Relaxed structures: GaAs0.875Sb0.125/In0.125Al0.25Ga0.625As on GaAs(001)

Each layer is strained to the substrate's lattice, and an alloy is one quasirandom cell.

A superlattice of the two layers (Al7As45Ga37In4Sb3), relaxed in r2SCAN:
96
Lattice="7.9917 0 0 0 7.9917 0 0 0 34.572" pbc="T T T"
Ga 0.066 3.983 0.693
Ga 3.923 3.978 0.735
Ga 4.008 0.022 0.779
Ga 7.978 0.024 0.771
As 1.998 0.001 2.183
As 5.993 0.027 2.22
As 1.987 4 2.191
Sb 6 3.981 2.232
Ga 2.004 1.995 3.611
Ga 1.996 6.001 3.622
Ga 5.987 1.913 3.737
Ga 5.995 6.089 3.702
As 0.028 1.982 5.054
As 3.969 1.984 5.095
As 0.017 6.012 5.08
As 3.979 6.01 5.083
Ga 0.02 0.021 6.479
Ga 0.005 3.977 6.459
Ga 3.994 3.999 6.499
Ga 3.98 7.989 6.515
As 1.979 0.017 7.897
As 6.017 0.016 7.894
As 1.979 3.978 7.904
As 6.016 3.976 7.899
Ga 1.991 1.977 9.34
Ga 1.914 6.011 9.258
Ga 6.092 5.994 9.279
Ga 6.002 1.992 9.357
As 0.016 1.978 10.78
As 3.981 1.953 10.765
As 0.024 6.012 10.772
Sb 3.986 6.011 10.766
Ga 0.007 0 12.245
Ga 3.891 3.89 12.198
Ga 0.082 3.995 12.157
Ga 3.995 0.074 12.33
As 1.982 0.013 13.718
As 6.015 0.009 13.714
As 1.99 3.971 13.679
Sb 5.983 3.988 13.663
Ga 1.991 2.007 15.143
Ga 2.015 5.975 15.107
Ga 6.001 1.933 15.187
Ga 5.97 6.059 15.189
As 7.991 2.061 16.542
As 0.015 5.921 16.523
As 4 1.973 16.58
As 3.974 6.012 16.61
Al 3.997 0.012 18.045
Ga 4.013 3.979 17.997
Ga 7.966 3.99 18.008
In 0.002 7.987 18.068
As 1.995 3.899 19.382
As 2.107 0.1 19.528
As 5.987 3.994 19.478
As 5.893 7.986 19.577
Al 5.979 2.014 20.948
In 2.012 5.956 20.948
Al 2.011 2.034 20.956
Ga 5.972 5.969 20.955
As 3.997 2.021 22.384
As 7.989 2.008 22.36
As 7.899 5.991 22.441
As 4.083 5.982 22.473
Ga 4.01 0.021 23.824
Ga 7.978 0.018 23.816
Ga 4.011 3.983 23.83
Ga 7.976 3.984 23.823
As 1.997 0.005 25.234
As 2.008 3.993 25.215
As 5.984 3.984 25.234
As 5.995 0.015 25.253
Al 2.018 2.013 26.649
Ga 5.983 2.016 26.644
Ga 2.014 5.98 26.641
Ga 5.98 5.978 26.639
As 7.983 2.091 28.002
As 7.988 5.909 28.02
As 4.015 1.996 28.08
As 4.002 5.997 28.097
Al 4.032 0.013 29.513
In 7.951 0.013 29.525
Ga 4.012 3.987 29.513
Ga 7.968 3.989 29.514
As 2.1 0.109 30.942
As 1.993 3.908 30.894
As 5.989 3.994 30.989
As 5.89 7.989 31.09
Al 2.013 2.004 32.42
In 2.016 6.003 32.413
Al 5.976 2.018 32.462
Ga 5.972 5.968 32.467
As 0.017 1.986 33.843
As 3.976 2.004 33.879
As 7.92 6.016 33.93
As 4.065 5.995 33.972
